Relaxed structures from a DFT study of an adlayer of EtCp on Si-terminated NiSi2(111)

They can include metastable forms and reference structures, such as a clean host or a free molecule. Learned potentials proposed many of the starting structures, and made any amorphous part.

A slab (C14H18Ni36Si72), relaxed in rev-vdW-DF2 with the first 54 atoms held:
140
Lattice="11.5344 0 0 -5.7672 9.9891 0 0 0 32.5" pbc="T T F"
Si 0 2.22 6
Si 3.845 2.22 6
Si 7.69 2.22 6
Si -1.922 5.55 6
Si 1.922 5.55 6
Si 5.767 5.55 6
Si -3.845 8.879 6
Si 0 8.879 6
Si 3.845 8.879 6
Ni 1.922 1.11 6.785
Ni 5.767 1.11 6.785
Ni 9.612 1.11 6.785
Ni 0 4.44 6.785
Ni 3.845 4.44 6.785
Ni 7.69 4.44 6.785
Ni -1.922 7.769 6.785
Ni 1.922 7.769 6.785
Ni 5.767 7.769 6.785
Si 0 0 7.57
Si 3.845 0 7.57
Si 7.69 0 7.57
Si -1.922 3.33 7.57
Si 1.922 3.33 7.57
Si 5.767 3.33 7.57
Si -3.845 6.659 7.57
Si 0 6.659 7.57
Si 3.845 6.659 7.57
Si 1.922 1.11 9.139
Si 5.767 1.11 9.139
Si 9.612 1.11 9.139
Si 0 4.44 9.139
Si 3.845 4.44 9.139
Si 7.69 4.44 9.139
Si -1.922 7.769 9.139
Si 1.922 7.769 9.139
Si 5.767 7.769 9.139
Ni 0 0 9.924
Ni 3.845 0 9.924
Ni 7.69 0 9.924
Ni -1.922 3.33 9.924
Ni 1.922 3.33 9.924
Ni 5.767 3.33 9.924
Ni -3.845 6.659 9.924
Ni 0 6.659 9.924
Ni 3.845 6.659 9.924
Si 0 2.22 10.709
Si 3.845 2.22 10.709
Si 7.69 2.22 10.709
Si -1.922 5.55 10.709
Si 1.922 5.55 10.709
Si 5.767 5.55 10.709
Si -3.845 8.879 10.709
Si 0 8.879 10.709
Si 3.845 8.879 10.709
Si -1.891 3.331 12.276
Si 1.94 3.317 12.268
Si 5.81 3.326 12.272
Si 0.01 6.637 12.277
Si -3.797 6.653 12.292
Si 3.88 6.653 12.285
Si -5.723 9.962 12.287
Si -1.904 9.953 12.276
Si 1.937 9.957 12.283
Ni 0.051 2.22 13.044
Ni 3.876 2.186 13.021
Ni 7.705 2.216 13.033
Ni 0.013 8.841 13.042
Ni -1.887 5.521 13.087
Ni 1.927 5.546 13.06
Ni 5.827 5.553 13.083
Ni 3.877 8.843 13.057
Ni -3.813 8.863 13.087
Si 9.648 1.101 13.629
Si 3.871 4.42 13.619
Si 5.796 1.072 13.812
Si 1.966 1.094 13.873
Si 0.033 4.422 13.92
Si 7.737 4.418 13.909
Si -1.896 7.738 13.905
Si 1.941 7.762 13.877
Si 5.811 7.766 13.927
Si 3.917 2.204 15.406
Si 7.757 2.18 15.436
Si 0.03 8.834 15.447
Si 0.067 2.192 15.454
Si -1.848 5.513 15.513
Si 1.961 5.529 15.467
Si 5.912 5.571 15.518
Si 3.9 8.797 15.508
Si -3.774 8.88 15.512
Ni 9.681 1.02 15.8
Ni 3.971 4.472 15.793
Ni 5.827 1.063 16.081
Ni 2.019 1.143 16.17
Ni 0.078 4.377 16.244
Ni 7.782 4.37 16.229
Ni -1.873 7.732 16.212
Ni 1.952 7.754 16.177
Ni 5.84 7.78 16.255
Si 3.925 0.005 16.925
Si 0.012 0.101 16.943
Si 7.813 0.053 16.901
Si 5.728 3.294 16.864
Si 3.873 6.546 16.927
Si 9.681 3.109 16.957
Si 2.184 3.41 16.967
Si -3.79 6.611 16.997
Si 0.069 6.622 16.966
C 9.657 1.883 18.494
C 3.294 4.014 18.494
C 8.468 0.864 18.631
C 4.742 3.419 18.607
C 10.9 0.954 18.661
C 3.555 5.559 18.655
H 7.549 1.335 19.017
H 0.259 1.49 19.02
H 4.748 2.385 18.992
H 2.695 6.092 19.091
H 7.45 3.74 19.285
H 9.624 2.498 19.421
H 2.777 3.71 19.43
C 5.455 4.406 19.464
C 4.792 5.588 19.472
C 3.278 9.838 19.552
C 4.633 9.903 19.603
H 6.067 8.34 19.797
H 5.152 6.49 19.96
C 6.773 4.088 20.093
H 2.659 9.128 20.104
H 7.636 6.084 20.153
C 5.575 9.098 20.441
H 6.65 3.217 20.765
C 7.438 5.242 20.836
H -5.135 9.759 20.765
H 8.4 4.926 21.264
H 4.119 7.764 21.394
H 6.805 5.609 21.658
C 4.936 8.447 21.667
H 5.678 7.868 22.236
H 4.517 9.214 22.334

A slab (C14H18Ni36Si72), relaxed in rev-vdW-DF2 with the first 54 atoms held:
140
Lattice="11.5344 0 0 -5.7672 9.9891 0 0 0 32.5" pbc="T T F"
Si 0 2.22 6
Si 3.845 2.22 6
Si 7.69 2.22 6
Si -1.922 5.55 6
Si 1.922 5.55 6
Si 5.767 5.55 6
Si -3.845 8.879 6
Si 0 8.879 6
Si 3.845 8.879 6
Ni 1.922 1.11 6.785
Ni 5.767 1.11 6.785
Ni 9.612 1.11 6.785
Ni 0 4.44 6.785
Ni 3.845 4.44 6.785
Ni 7.69 4.44 6.785
Ni -1.922 7.769 6.785
Ni 1.922 7.769 6.785
Ni 5.767 7.769 6.785
Si 0 0 7.57
Si 3.845 0 7.57
Si 7.69 0 7.57
Si -1.922 3.33 7.57
Si 1.922 3.33 7.57
Si 5.767 3.33 7.57
Si -3.845 6.659 7.57
Si 0 6.659 7.57
Si 3.845 6.659 7.57
Si 1.922 1.11 9.139
Si 5.767 1.11 9.139
Si 9.612 1.11 9.139
Si 0 4.44 9.139
Si 3.845 4.44 9.139
Si 7.69 4.44 9.139
Si -1.922 7.769 9.139
Si 1.922 7.769 9.139
Si 5.767 7.769 9.139
Ni 0 0 9.924
Ni 3.845 0 9.924
Ni 7.69 0 9.924
Ni -1.922 3.33 9.924
Ni 1.922 3.33 9.924
Ni 5.767 3.33 9.924
Ni -3.845 6.659 9.924
Ni 0 6.659 9.924
Ni 3.845 6.659 9.924
Si 0 2.22 10.709
Si 3.845 2.22 10.709
Si 7.69 2.22 10.709
Si -1.922 5.55 10.709
Si 1.922 5.55 10.709
Si 5.767 5.55 10.709
Si -3.845 8.879 10.709
Si 0 8.879 10.709
Si 3.845 8.879 10.709
Si -1.89 3.333 12.276
Si 1.934 3.316 12.268
Si 5.811 3.325 12.271
Si 0.01 6.638 12.277
Si 3.882 6.65 12.288
Si -3.797 6.653 12.293
Si -5.724 9.963 12.29
Si -1.905 9.954 12.275
Si 1.94 9.958 12.284
Ni 0.046 2.221 13.047
Ni 3.87 2.188 13.014
Ni 7.708 2.218 13.032
Ni 0.012 8.845 13.039
Ni -1.886 5.522 13.089
Ni 1.923 5.541 13.059
Ni 5.833 5.545 13.087
Ni 3.878 8.841 13.06
Ni -3.812 8.865 13.084
Si 9.646 1.101 13.634
Si 3.869 4.417 13.613
Si 5.793 1.08 13.798
Si 1.962 1.097 13.872
Si 0.03 4.418 13.933
Si 7.748 4.417 13.924
Si -1.897 7.739 13.905
Si 1.939 7.759 13.864
Si 5.817 7.761 13.92
Si 3.915 2.223 15.399
Si 7.777 2.185 15.435
Si 0.027 8.844 15.44
Si 0.064 2.192 15.471
Si -1.839 5.514 15.52
Si 1.958 5.529 15.464
Si 5.938 5.558 15.523
Si 3.911 8.783 15.517
Si -3.771 8.889 15.511
Ni 9.692 1.002 15.808
Ni 3.981 4.488 15.786
Ni 5.82 1.087 16.061
Ni 2.021 1.155 16.164
Ni -1.869 7.742 16.211
Ni 1.944 7.755 16.156
Ni 5.859 7.767 16.241
Ni 0.078 4.373 16.262
Ni 7.812 4.356 16.254
Si 7.787 0.057 16.846
Si 3.936 0.018 16.908
Si 5.736 3.309 16.872
Si 3.876 6.556 16.913
Si 0.021 0.081 16.953
Si 9.698 3.058 17.026
Si 2.203 3.428 16.962
Si -3.776 6.61 17.001
Si 0.071 6.627 16.968
C 9.636 1.764 18.544
C 3.303 4.048 18.495
C 8.395 0.8 18.593
C 4.757 3.467 18.617
C 3.547 5.596 18.65
C 10.867 0.791 18.737
H 0.935 2.23 18.889
H 7.494 1.282 19.008
H 4.769 2.441 19.021
H 2.677 6.122 19.075
H -3.801 9.86 19.156
H 7.457 3.814 19.314
H 2.784 3.745 19.43
C 3.131 9.636 19.382
C 4.479 9.614 19.425
C 0.487 1.44 19.516
H 9.587 2.359 19.484
C 5.457 4.471 19.472
C 4.777 5.643 19.479
H 2.474 8.865 19.789
H 5.074 8.82 19.877
C 1.572 0.477 19.989
H 5.115 6.553 19.977
C 6.773 4.167 20.113
H 7.621 6.17 20.162
H 2.421 1.03 20.42
H 0.048 1.958 20.391
H 6.649 3.302 20.793
C 7.424 5.332 20.85
H -4.57 9.778 20.761
H 8.385 5.028 21.288
H 6.784 5.703 21.664

A slab (C21H27Ni36Si72), relaxed in rev-vdW-DF2 with the first 54 atoms held:
156
Lattice="11.5344 0 0 -5.7672 9.9891 0 0 0 32.5" pbc="T T F"
Si 0 2.22 6
Si 3.845 2.22 6
Si 7.69 2.22 6
Si -1.922 5.55 6
Si 1.922 5.55 6
Si 5.767 5.55 6
Si -3.845 8.879 6
Si 0 8.879 6
Si 3.845 8.879 6
Ni 1.922 1.11 6.785
Ni 5.767 1.11 6.785
Ni 9.612 1.11 6.785
Ni 0 4.44 6.785
Ni 3.845 4.44 6.785
Ni 7.69 4.44 6.785
Ni -1.922 7.769 6.785
Ni 1.922 7.769 6.785
Ni 5.767 7.769 6.785
Si 0 0 7.57
Si 3.845 0 7.57
Si 7.69 0 7.57
Si -1.922 3.33 7.57
Si 1.922 3.33 7.57
Si 5.767 3.33 7.57
Si -3.845 6.659 7.57
Si 0 6.659 7.57
Si 3.845 6.659 7.57
Si 1.922 1.11 9.139
Si 5.767 1.11 9.139
Si 9.612 1.11 9.139
Si 0 4.44 9.139
Si 3.845 4.44 9.139
Si 7.69 4.44 9.139
Si -1.922 7.769 9.139
Si 1.922 7.769 9.139
Si 5.767 7.769 9.139
Ni 0 0 9.924
Ni 3.845 0 9.924
Ni 7.69 0 9.924
Ni -1.922 3.33 9.924
Ni 1.922 3.33 9.924
Ni 5.767 3.33 9.924
Ni -3.845 6.659 9.924
Ni 0 6.659 9.924
Ni 3.845 6.659 9.924
Si 0 2.22 10.709
Si 3.845 2.22 10.709
Si 7.69 2.22 10.709
Si -1.922 5.55 10.709
Si 1.922 5.55 10.709
Si 5.767 5.55 10.709
Si -3.845 8.879 10.709
Si 0 8.879 10.709
Si 3.845 8.879 10.709
Si 7.73 0.009 12.287
Si 1.943 3.313 12.27
Si 5.826 3.325 12.292
Si 9.618 3.312 12.295
Si -0.005 6.626 12.288
Si 3.897 6.635 12.29
Si 7.706 6.625 12.296
Si -5.746 9.964 12.275
Si -1.891 9.968 12.267
Ni 0 2.199 13.04
Ni 3.898 2.212 13.009
Ni 1.945 5.513 13.022
Ni -3.818 8.842 13.042
Ni 0.018 8.874 13.015
Ni 7.731 2.208 13.111
Ni -1.931 5.512 13.083
Ni 5.807 5.529 13.104
Ni 3.897 8.873 13.052
Si 1.952 1.098 13.629
Si 1.951 7.752 13.618
Si 0.012 4.415 13.84
Si 3.873 4.411 13.849
Si -1.886 7.742 13.833
Si 5.8 1.092 13.863
Si 9.644 1.087 13.941
Si 5.805 7.75 13.914
Si 7.707 4.409 13.972
Si 3.925 2.186 15.395
Si 1.965 5.516 15.415
Si 0.089 8.842 15.413
Si 0.05 2.187 15.453
Si -1.911 5.493 15.535
Si 5.816 5.527 15.544
Si -3.763 8.849 15.451
Si 3.973 8.889 15.504
Si 7.765 2.195 15.567
Ni 2.017 1.096 15.807
Ni 2.059 7.763 15.788
Ni 0.042 4.43 16.114
Ni 3.863 4.387 16.142
Ni -1.801 7.734 16.104
Ni 5.815 1.054 16.166
Ni 5.86 7.764 16.226
Ni 9.702 1.082 16.26
Ni 7.698 4.407 16.339
Si 1.917 3.205 16.886
Si 5.699 3.234 16.91
Si 3.803 6.641 16.889
Si 0.22 6.692 16.907
Si 1.946 9.829 16.934
Si -1.959 9.97 16.914
Si 0.249 0.067 17.031
Si -3.721 6.729 16.975
Si -1.799 3.296 17.064
C 7.847 4.592 18.428
C 1.372 0.726 18.537
C 1.299 7.268 18.46
C 1.568 2.279 18.637
C 2.759 6.722 18.614
C 1.508 8.805 18.634
C 2.846 0.201 18.676
C 8.015 6.082 18.78
C 9.136 3.856 18.857
H 6.955 4.152 18.898
H 0.676 2.798 19.016
H 2.789 5.679 18.966
H 0.603 9.308 18.993
H -2.877 9.179 19.119
H 5.579 1.014 19.43
H 8.159 2 19.36
C -1.539 4.959 19.389
C -2.151 6.16 19.359
H 7.227 6.496 19.426
H 0.769 6.94 19.382
H 5.496 7.662 19.441
H 0.876 0.431 19.488
C 3.488 1.249 19.53
C 2.761 2.393 19.504
C 3.388 7.712 19.534
C 2.671 8.864 19.545
H 10.55 1.434 19.691
H -0.52 4.796 19.747
H -1.703 7.098 19.696
C 8.82 2.735 19.858
H 3.045 3.322 20.003
H 4.86 5.319 19.981
H 2.965 9.763 20.085
C 4.799 1.041 20.216
C 4.707 7.484 20.201
C 10.027 2.024 20.457
H 4.811 0.04 20.688
H 8.22 3.194 20.668
H 5.296 3.092 20.759
C 4.881 6.077 20.78
H -0.794 2.735 20.9
H 4.855 8.248 20.983
C 5.176 2.11 21.239
H 9.719 1.336 21.259
H 5.842 5.979 21.306
H 4.077 5.838 21.495
H 6.13 1.86 21.726
H 4.407 2.206 22.02

A slab (C21H27Ni36Si72), relaxed in rev-vdW-DF2 with the first 54 atoms held:
156
Lattice="11.5344 0 0 -5.7672 9.9891 0 0 0 32.5" pbc="T T F"
Si 0 2.22 6
Si 3.845 2.22 6
Si 7.69 2.22 6
Si -1.922 5.55 6
Si 1.922 5.55 6
Si 5.767 5.55 6
Si -3.845 8.879 6
Si 0 8.879 6
Si 3.845 8.879 6
Ni 1.922 1.11 6.785
Ni 5.767 1.11 6.785
Ni 9.612 1.11 6.785
Ni 0 4.44 6.785
Ni 3.845 4.44 6.785
Ni 7.69 4.44 6.785
Ni -1.922 7.769 6.785
Ni 1.922 7.769 6.785
Ni 5.767 7.769 6.785
Si 0 0 7.57
Si 3.845 0 7.57
Si 7.69 0 7.57
Si -1.922 3.33 7.57
Si 1.922 3.33 7.57
Si 5.767 3.33 7.57
Si -3.845 6.659 7.57
Si 0 6.659 7.57
Si 3.845 6.659 7.57
Si 1.922 1.11 9.139
Si 5.767 1.11 9.139
Si 9.612 1.11 9.139
Si 0 4.44 9.139
Si 3.845 4.44 9.139
Si 7.69 4.44 9.139
Si -1.922 7.769 9.139
Si 1.922 7.769 9.139
Si 5.767 7.769 9.139
Ni 0 0 9.924
Ni 3.845 0 9.924
Ni 7.69 0 9.924
Ni -1.922 3.33 9.924
Ni 1.922 3.33 9.924
Ni 5.767 3.33 9.924
Ni -3.845 6.659 9.924
Ni 0 6.659 9.924
Ni 3.845 6.659 9.924
Si 0 2.22 10.709
Si 3.845 2.22 10.709
Si 7.69 2.22 10.709
Si -1.922 5.55 10.709
Si 1.922 5.55 10.709
Si 5.767 5.55 10.709
Si -3.845 8.879 10.709
Si 0 8.879 10.709
Si 3.845 8.879 10.709
Si -1.875 3.305 12.276
Si 1.951 3.313 12.285
Si 5.777 3.303 12.274
Si 0.048 6.64 12.286
Si -3.817 6.662 12.281
Si 3.862 6.652 12.285
Si -5.727 9.981 12.286
Si -1.888 9.973 12.283
Si 1.966 9.957 12.276
Ni 7.725 2.175 13.036
Ni -1.871 5.54 13.041
Ni 5.773 5.54 13.034
Ni 0.046 8.858 13.038
Ni 0.031 2.207 13.059
Ni 3.87 2.201 13.056
Ni 1.96 5.523 13.082
Ni -3.808 8.868 13.059
Ni 3.896 8.874 13.064
Si 7.719 4.419 13.614
Si 5.795 1.078 13.848
Si -1.872 7.762 13.848
Si 1.973 7.754 13.847
Si 1.948 1.095 13.871
Si 9.66 1.093 13.894
Si 0.041 4.418 13.893
Si 3.873 4.409 13.899
Si 5.809 7.759 13.874
Si 7.741 2.184 15.427
Si 0.078 8.847 15.448
Si 0.059 2.192 15.502
Si 3.886 2.178 15.463
Si -1.849 5.533 15.462
Si 1.976 5.506 15.511
Si 5.765 5.54 15.45
Si -3.776 8.86 15.491
Si 3.939 8.889 15.494
Ni 7.698 4.447 15.787
Ni 5.819 1.069 16.132
Ni -1.838 7.749 16.124
Ni 2.023 7.755 16.107
Ni 1.977 1.083 16.152
Ni 9.65 1.133 16.195
Ni 0.027 4.408 16.195
Ni 3.901 4.381 16.214
Ni 5.849 7.734 16.159
Si 5.932 3.308 16.873
Si -3.745 6.542 16.885
Si 3.926 6.639 16.943
Si -1.863 9.953 16.919
Si 1.977 9.953 16.928
Si 1.949 3.279 16.965
Si 9.495 3.417 16.963
Si 0.105 6.669 16.991
Si -5.699 9.972 17.011
C 8.388 4.052 18.489
C 6.941 3.462 18.607
C 8.119 5.591 18.639
H 6.934 2.426 18.979
C 0.249 6.701 18.964
C 5.815 9.806 18.974
H -2.56 6.143 19.059
H 4.986 9.091 19.111
H 1.983 5.243 19.155
H -3.917 8.418 19.161
H -0.575 6.034 19.264
C 1.602 6.244 19.348
H 8.899 3.752 19.43
H 4.128 4.342 19.449
H -0.708 8.719 19.387
C -4.374 9.373 19.415
H 10.509 1.753 19.478
C 6.246 4.436 19.494
C 6.909 5.62 19.497
C 0.18 8.093 19.464
C -0.117 1.16 19.572
C 2.267 7.287 19.927
H 8.226 0.304 19.96
H 6.584 6.518 20.025
C 1.39 8.441 20.011
C 1.972 0.404 20.113
H 5.748 0.869 20.101
C 1.036 1.512 20.224
H -0.327 3.951 20.155
C 4.944 4.122 20.168
H 4.88 3.035 20.348
H 3.299 7.272 20.282
H 2.117 3.336 20.421
H 2.983 0.407 20.524
C 1.775 9.747 20.64
C 6.351 0.644 20.995
C 1.321 2.787 20.957
C 0.103 3.687 21.134
H 4.771 5.964 21.335
H 6.682 1.599 21.43
C 4.715 4.876 21.477
H 2.376 9.542 21.544
H 0.369 4.624 21.644
H 5.693 0.145 21.722
H -0.68 3.181 21.72
H 1.756 2.54 21.943
H 3.723 4.649 21.893
H 5.474 4.601 22.224

A slab (C21H27Ni36Si72), relaxed in rev-vdW-DF2 with the first 54 atoms held:
156
Lattice="11.5344 0 0 -5.7672 9.9891 0 0 0 32.5" pbc="T T F"
Si 0 2.22 6
Si 3.845 2.22 6
Si 7.69 2.22 6
Si -1.922 5.55 6
Si 1.922 5.55 6
Si 5.767 5.55 6
Si -3.845 8.879 6
Si 0 8.879 6
Si 3.845 8.879 6
Ni 1.922 1.11 6.785
Ni 5.767 1.11 6.785
Ni 9.612 1.11 6.785
Ni 0 4.44 6.785
Ni 3.845 4.44 6.785
Ni 7.69 4.44 6.785
Ni -1.922 7.769 6.785
Ni 1.922 7.769 6.785
Ni 5.767 7.769 6.785
Si 0 0 7.57
Si 3.845 0 7.57
Si 7.69 0 7.57
Si -1.922 3.33 7.57
Si 1.922 3.33 7.57
Si 5.767 3.33 7.57
Si -3.845 6.659 7.57
Si 0 6.659 7.57
Si 3.845 6.659 7.57
Si 1.922 1.11 9.139
Si 5.767 1.11 9.139
Si 9.612 1.11 9.139
Si 0 4.44 9.139
Si 3.845 4.44 9.139
Si 7.69 4.44 9.139
Si -1.922 7.769 9.139
Si 1.922 7.769 9.139
Si 5.767 7.769 9.139
Ni 0 0 9.924
Ni 3.845 0 9.924
Ni 7.69 0 9.924
Ni -1.922 3.33 9.924
Ni 1.922 3.33 9.924
Ni 5.767 3.33 9.924
Ni -3.845 6.659 9.924
Ni 0 6.659 9.924
Ni 3.845 6.659 9.924
Si 0 2.22 10.709
Si 3.845 2.22 10.709
Si 7.69 2.22 10.709
Si -1.922 5.55 10.709
Si 1.922 5.55 10.709
Si 5.767 5.55 10.709
Si -3.845 8.879 10.709
Si 0 8.879 10.709
Si 3.845 8.879 10.709
Si -1.872 3.306 12.281
Si 1.962 3.303 12.282
Si 5.78 3.311 12.278
Si 0.027 6.637 12.278
Si 3.874 6.64 12.282
Si -3.823 6.662 12.287
Si -5.72 9.977 12.293
Si -1.911 9.985 12.289
Si 1.957 9.978 12.277
Ni 0.049 2.203 13.039
Ni 7.723 2.188 13.034
Ni -1.877 5.542 13.037
Ni 5.771 5.54 13.04
Ni 0.012 8.875 13.025
Ni 3.88 2.212 13.077
Ni 1.956 5.504 13.07
Ni -3.815 8.863 13.08
Ni 3.898 8.871 13.055
Si 7.715 4.428 13.635
Si 1.95 7.756 13.646
Si 1.959 1.095 13.887
Si 5.8 1.091 13.868
Si 9.671 1.103 13.863
Si 0.029 4.405 13.886
Si 3.879 4.418 13.934
Si 5.807 7.749 13.909
Si -1.888 7.755 13.879
Si 7.753 2.191 15.438
Si -1.88 5.515 15.449
Si 0.017 8.867 15.44
Si 0.078 2.186 15.479
Si 3.904 2.206 15.502
Si 1.96 5.497 15.488
Si 5.762 5.541 15.494
Si -3.801 8.848 15.53
Si 3.93 8.878 15.491
Ni 7.682 4.435 15.807
Ni 1.946 7.768 15.822
Ni 9.681 1.125 16.138
Ni 1.999 1.087 16.162
Ni 5.841 1.071 16.155
Ni 0.007 4.398 16.187
Ni -1.856 7.728 16.175
Ni 5.8 7.727 16.205
Ni 3.877 4.431 16.263
Si 5.92 3.311 16.915
Si 7.767 6.521 16.925
Si 0.15 6.661 16.924
Si 2.031 9.893 16.892
Si 1.931 3.294 16.981
Si 9.491 3.382 16.966
Si 3.733 6.748 17.021
Si -5.694 9.978 17.036
Si -1.838 9.951 16.953
C 8.393 3.993 18.502
C 2.609 7.425 18.527
C 6.942 3.425 18.647
C 2.384 8.974 18.641
C 8.148 5.533 18.651
C 1.144 6.876 18.675
H 6.916 2.386 19.018
H -2.503 6.062 19.029
H 3.258 9.516 19.027
C -5.604 9.89 19.017
H 1.116 5.854 19.086
H -3.733 8.611 19.214
H 5.175 9.123 19.249
H 8.915 3.695 19.438
C -4.22 9.563 19.418
C -0.058 1.266 19.541
H -1.001 1.804 19.451
H 4.223 3.94 19.494
C 6.964 5.585 19.54
H 3.115 7.136 19.474
H -1.62 7.901 19.531
C 0.493 7.899 19.546
C 1.196 9.058 19.517
C 6.284 4.41 19.552
H -0.346 4.162 19.925
C 2.097 0.671 20.016
H 0.906 9.979 20.027
C 1.105 1.731 20.097
H 2.092 3.62 20.104
H 6.66 6.491 20.069
C -0.809 7.67 20.249
C 5.009 4.092 20.264
H 3.124 0.764 20.372
H -0.913 6.598 20.487
C 1.357 3.07 20.721
H 5.113 3.108 20.76
H 4.407 6.12 20.795
C 0.109 3.926 20.901
C 4.56 5.142 21.275
H -0.931 9.574 21.317
H 0.353 4.875 21.401
H -0.648 3.406 21.508
C -1.003 8.496 21.52
H 1.854 2.916 21.697
H 3.612 4.853 21.75
H -1.994 8.31 21.958
H 5.312 5.276 22.068
H -0.237 8.247 22.27

A slab (C21H27Ni36Si72), relaxed in rev-vdW-DF2 with the first 54 atoms held:
156
Lattice="11.5344 0 0 -5.7672 9.9891 0 0 0 32.5" pbc="T T F"
Si 0 2.22 6
Si 3.845 2.22 6
Si 7.69 2.22 6
Si -1.922 5.55 6
Si 1.922 5.55 6
Si 5.767 5.55 6
Si -3.845 8.879 6
Si 0 8.879 6
Si 3.845 8.879 6
Ni 1.922 1.11 6.785
Ni 5.767 1.11 6.785
Ni 9.612 1.11 6.785
Ni 0 4.44 6.785
Ni 3.845 4.44 6.785
Ni 7.69 4.44 6.785
Ni -1.922 7.769 6.785
Ni 1.922 7.769 6.785
Ni 5.767 7.769 6.785
Si 0 0 7.57
Si 3.845 0 7.57
Si 7.69 0 7.57
Si -1.922 3.33 7.57
Si 1.922 3.33 7.57
Si 5.767 3.33 7.57
Si -3.845 6.659 7.57
Si 0 6.659 7.57
Si 3.845 6.659 7.57
Si 1.922 1.11 9.139
Si 5.767 1.11 9.139
Si 9.612 1.11 9.139
Si 0 4.44 9.139
Si 3.845 4.44 9.139
Si 7.69 4.44 9.139
Si -1.922 7.769 9.139
Si 1.922 7.769 9.139
Si 5.767 7.769 9.139
Ni 0 0 9.924
Ni 3.845 0 9.924
Ni 7.69 0 9.924
Ni -1.922 3.33 9.924
Ni 1.922 3.33 9.924
Ni 5.767 3.33 9.924
Ni -3.845 6.659 9.924
Ni 0 6.659 9.924
Ni 3.845 6.659 9.924
Si 0 2.22 10.709
Si 3.845 2.22 10.709
Si 7.69 2.22 10.709
Si -1.922 5.55 10.709
Si 1.922 5.55 10.709
Si 5.767 5.55 10.709
Si -3.845 8.879 10.709
Si 0 8.879 10.709
Si 3.845 8.879 10.709
Si -1.905 3.322 12.28
Si 1.952 3.308 12.284
Si 5.804 3.321 12.281
Si -3.82 6.625 12.3
Si 0.017 6.623 12.286
Si 3.885 6.622 12.289
Si -5.75 9.968 12.278
Si -1.889 9.969 12.276
Si 1.951 9.98 12.27
Ni 7.72 2.197 13.032
Ni -3.819 8.851 13.032
Ni 0.016 8.869 13.029
Ni 3.886 8.863 13.042
Ni -0.004 2.21 13.054
Ni 3.908 2.207 13.065
Ni -1.892 5.528 13.074
Ni 1.953 5.497 13.052
Ni 5.794 5.524 13.076
Si 1.948 1.096 13.646
Si 1.947 7.743 13.636
Si 5.824 1.084 13.892
Si 9.623 1.083 13.883
Si 0.026 4.414 13.906
Si 3.886 4.411 13.918
Si 7.72 4.404 13.855
Si -1.899 7.749 13.864
Si 5.808 7.739 13.877
Si 7.744 2.168 15.438
Si 0.071 8.821 15.437
Si 0.019 2.157 15.459
Si 3.942 2.151 15.478
Si 1.98 5.423 15.504
Si -1.869 5.503 15.51
Si 5.808 5.493 15.526
Si -3.797 8.78 15.498
Si 3.896 8.816 15.458
Ni 1.976 1.015 15.821
Ni 1.984 7.634 15.807
Ni 7.74 4.37 16.113
Ni -1.865 7.745 16.143
Ni 5.877 1.018 16.198
Ni 9.628 1.025 16.185
Ni 0.053 4.369 16.219
Ni 3.892 4.351 16.237
Ni 5.816 7.727 16.159
Si 0.124 0.007 16.942
Si 9.643 3.261 16.94
Si 0.111 6.689 16.902
Si 3.825 6.667 16.943
Si 3.83 0.029 16.961
Si 1.96 3.102 16.956
Si 5.847 3.255 16.97
Si -3.777 6.571 16.983
Si 1.993 9.72 16.981
C 1.945 1.882 18.493
C 1.982 8.457 18.514
C 0.731 7.525 18.629
C 0.751 0.878 18.662
C 3.183 0.942 18.676
C 3.16 7.433 18.694
C 7.804 6.416 18.948
H -0.175 1.369 18.998
H 4.086 1.492 18.983
H -0.168 8.065 18.958
H 4.064 7.906 19.114
H 5.571 6.179 19.179
H -3.64 7.479 19.216
H -1.602 5.69 19.297
H 1.924 2.501 19.417
C -2.667 5.497 19.41
C 6.554 5.757 19.357
H 1.976 9.065 19.447
C 1.202 6.466 19.545
H 3.847 4.706 19.611
C 2.555 6.389 19.584
C -4.449 9.908 19.641
C -3.09 9.95 19.676
H -0.542 3.575 19.834
H 8.802 2.313 19.852
C 6.851 4.545 19.915
C 8.293 4.38 19.965
H -1.78 8.289 19.952
H 0.529 5.787 20.07
H -5.063 9.234 20.245
H 6.132 3.812 20.286
C 3.362 5.384 20.344
H 5.42 0.305 20.381
C 8.97 3.17 20.535
C -2.192 9.125 20.547
C -1.068 3.348 20.777
H 1.769 3.986 20.89
H 4.194 5.899 20.855
H -0.62 2.438 21.201
C -1.023 9.905 21.16
H -2.795 8.653 21.34
C 2.577 4.561 21.364
H 8.466 2.894 21.479
H -0.881 4.178 21.477
H 4.384 0.771 21.753
H -0.429 9.256 21.819
H 3.239 3.847 21.874
H 2.12 5.208 22.128
